Relaxed surfaces of NiRu3 (P63/mmc)

Miller indices refer to the conventional cell with roughly a = 5.3 Å, c = 4.2 Å. A slab's termination, or an adsorbate's site, needn't be the most stable one. Unless it was free, the lattice is the bulk crystal's, which may come from another functional.

A (0001) slab (6 Ni and 18 Ru atoms), relaxed in r2SCAN:
24
Lattice="5.3028 0 0 -2.6514 4.5923 0 0 0 24.9256" pbc="T T F"
Ru 1.307 0.755 7.254
Ru 3.996 0.755 7.254
Ni 0 3.062 7.27
Ru 2.651 3.083 7.254
Ni 2.651 1.531 9.303
Ru 0 1.573 9.293
Ru -1.289 3.806 9.293
Ru 1.289 3.806 9.293
Ru 1.36 0.785 11.405
Ru 3.943 0.785 11.405
Ru 2.651 3.022 11.405
Ni 0 3.062 11.415
Ni 2.651 1.531 13.511
Ru 0 1.57 13.521
Ru -1.292 3.807 13.521
Ru 1.292 3.807 13.521
Ru 1.362 0.786 15.633
Ru 3.941 0.786 15.633
Ru 2.651 3.019 15.633
Ni 0 3.062 15.623
Ru 0 1.509 17.671
Ni 2.651 1.531 17.655
Ru -1.344 3.838 17.671
Ru 1.344 3.838 17.671

A (10-10) slab (6 Ni and 18 Ru atoms), relaxed in r2SCAN:
24
Lattice="4.2022 0 0 0 5.3028 0 0 0 26.626" pbc="T T F"
Ru 3.152 1.328 7.276
Ru 3.152 3.975 7.276
Ru 1.051 0 7.947
Ni 1.051 2.651 8.028
Ru 3.152 2.651 9.427
Ni 3.152 0 9.532
Ru 1.051 1.29 10.222
Ru 1.051 4.013 10.222
Ru 3.152 1.3 11.805
Ru 3.152 4.003 11.805
Ni 1.051 0 12.544
Ru 1.051 2.651 12.571
Ru 3.152 0 14.055
Ni 3.152 2.651 14.082
Ru 1.051 1.351 14.821
Ru 1.051 3.952 14.821
Ru 3.152 1.361 16.404
Ru 3.152 3.942 16.404
Ni 1.051 2.651 17.094
Ru 1.051 0 17.199
Ni 3.152 0 18.598
Ru 3.152 2.651 18.679
Ru 1.051 1.323 19.35
Ru 1.051 3.979 19.35

A (20-21) slab (12 Ni and 36 Ru atoms), relaxed in r2SCAN:
48
Lattice="5.3028 0 0 2.6514 9.5773 0 0 0 24.866" pbc="T T F"
Ru 5.303 3.933 7.304
Ru 3.923 8.649 7.3
Ru 6.682 8.649 7.3
Ni 2.651 3.853 7.369
Ru 2.651 1.238 7.543
Ni 5.303 1.29 7.629
Ru 3.958 6.053 7.589
Ru 6.648 6.053 7.589
Ru 1.294 2.789 9.197
Ru 4.009 2.789 9.197
Ru 5.303 7.546 9.261
Ni 2.651 7.567 9.292
Ru 2.651 5.03 9.543
Ru 1.28 0.187 9.556
Ru 4.023 0.187 9.556
Ni 5.303 4.969 9.578
Ru 4.017 6.463 11.244
Ru 6.589 6.463 11.244
Ru 2.651 1.662 11.276
Ni 5.303 1.668 11.27
Ru 1.297 3.871 11.619
Ru 4.005 3.871 11.619
Ru 2.651 8.699 11.57
Ni 5.303 8.681 11.597
Ru 1.354 0.586 13.247
Ru 3.949 0.586 13.247
Ru 2.651 5.335 13.296
Ni 5.303 5.353 13.269
Ni 2.651 2.789 13.596
Ru 5.303 2.795 13.59
Ru 4.017 7.571 13.622
Ru 6.589 7.571 13.622
Ru 1.372 4.27 15.31
Ru 3.931 4.27 15.31
Ru 2.651 9.004 15.323
Ni 5.303 9.065 15.288
Ni 2.651 6.467 15.574
Ru 5.303 6.488 15.605
Ru 1.357 1.668 15.669
Ru 3.945 1.668 15.669
Ni 2.651 3.166 17.237
Ru 5.303 3.218 17.323
Ru 3.958 7.981 17.277
Ru 6.648 7.981 17.277
Ni 5.303 0.604 17.497
Ru 2.651 0.524 17.562
Ru 3.923 5.386 17.566
Ru 6.682 5.386 17.566

A (10-11) slab (8 Ni and 24 Ru atoms), relaxed in r2SCAN:
32
Lattice="5.3028 0 0 2.6514 6.2248 0 0 0 26.304" pbc="T T F"
Ni 5.303 5.817 7.392
Ru 2.651 5.878 7.374
Ru 1.342 1.598 8.271
Ru 3.961 1.598 8.271
Ru 3.947 4.132 8.717
Ru 6.659 4.132 8.717
Ni 2.651 6.111 9.818
Ru 5.303 6.158 9.758
Ni 2.651 2.436 10.342
Ru 5.303 2.402 10.336
Ru 3.943 4.382 11.332
Ru 6.663 4.382 11.332
Ru 1.294 0.729 11.851
Ru 4.009 0.729 11.851
Ru 2.651 2.738 12.881
Ni 5.303 2.709 12.904
Ru 5.303 5.221 13.423
Ni 2.651 5.25 13.4
Ru 1.294 1.005 14.453
Ru 4.009 1.005 14.453
Ru 4.011 3.577 14.972
Ru 6.594 3.577 14.972
Ni 5.303 5.524 15.962
Ru 2.651 5.557 15.968
Ru 2.651 1.802 16.546
Ni 5.303 1.848 16.486
Ru 4.007 3.828 17.587
Ru 6.598 3.828 17.587
Ru 1.342 0.136 18.033
Ru 3.961 0.136 18.033
Ni 2.651 2.142 18.912
Ru 5.303 2.081 18.93
